Relaxed point defects in MnW3Li4O12 (P1)

Each is one defect in a periodic cell, named by the atoms that it adds and removes. Nearby atoms may have rearranged, and its site needn't be the most stable one. Unless it was free, the lattice is the bulk crystal's, which may come from another functional.

One O vacancy (Li16Mn4O47W12), relaxed in r2SCAN+U:
79
Lattice="-5.0738 -7.0046 5.4228 -10.2377 0.0319 -0.0443 -20.5188 -0.8793 -11.0482" pbc="T T T"
O -21.544 -1.376 -9.384
O -23.756 -2.683 -8.499
O -28.854 -2.623 -8.422
W -28.204 -4.29 -8.318
W -23.003 -4.297 -8.334
Li -20.633 -2.101 -7.797
Li -25.478 -2.195 -7.666
O -26.602 -3.917 -7.465
O -21.531 -3.878 -7.392
O -16.9 -1.224 -7.096
O -24 -4.935 -6.903
O -22.168 -1.068 -6.858
O -29.053 -4.861 -6.806
Li -33.137 -6.451 -6.129
Li -28.031 -6.512 -6.041
O -26.137 -5.997 -5.897
O -31.286 -5.948 -5.928
O -24.899 -2.622 -5.875
O -19.818 -2.557 -5.826
Mn -15.302 -0.477 -5.568
W -25.625 -4.256 -5.495
W -20.461 -4.247 -5.517
Mn -20.492 -0.474 -5.528
Li -23.033 -1.904 -5.319
Li -17.886 -1.884 -5.295
O -33.5 -7.742 -4.699
O -28.978 -7.556 -4.709
O -16.929 -3.727 -4.634
O -22.087 -3.736 -4.528
O -24.63 -4.627 -4.018
O -16.427 -0.985 -3.959
O -19.454 -4.589 -3.89
O -11.266 -0.972 -3.806
W -28.048 -7.553 -3.056
O -17.217 -5.837 -2.962
O -18.574 -2.206 -3.006
O -13.509 -2.21 -2.985
W -23.11 -7.494 -2.864
O -22.377 -5.835 -2.908
W -17.967 -3.887 -2.834
W -12.762 -3.812 -2.802
Li -20.419 -5.663 -2.397
Li -15.402 -1.671 -2.446
Li -15.364 -5.456 -2.3
Li -10.253 -1.615 -2.307
O -19.429 -7.296 -2.098
O -24.687 -7.182 -2.138
O -16.373 -3.481 -1.965
O -11.295 -3.418 -1.843
O -6.67 -0.661 -1.374
O -18.812 -4.413 -1.295
O -13.789 -4.415 -1.344
O -11.918 -0.566 -1.316
Li -17.811 -6.02 -0.572
O -21.041 -5.492 -0.388
O -15.971 -5.47 -0.357
O -14.68 -2.101 -0.385
O -9.549 -2.112 -0.32
Mn -5.002 -0.051 -0.255
Mn -10.196 -0.105 -0.088
W -10.185 -3.809 -0.001
W -15.394 -3.743 0.006
Li -7.695 -1.598 -0.041
Li -12.744 -5.371 0.097
Li -12.777 -1.47 0.179
O -18.601 -7.07 0.777
O -13.508 -7.042 0.788
O -11.844 -3.307 0.945
O -6.653 -3.127 0.915
O -14.351 -4.16 1.445
O -9.152 -4.111 1.622
W -17.745 -7.056 2.448
W -12.644 -7.153 2.463
O -12.058 -5.389 2.503
O -6.888 -5.354 2.533
Li -15.214 -5.175 3.133
Li -10.124 -5.161 3.052
O -9.135 -6.77 3.356
O -14.205 -6.845 3.454
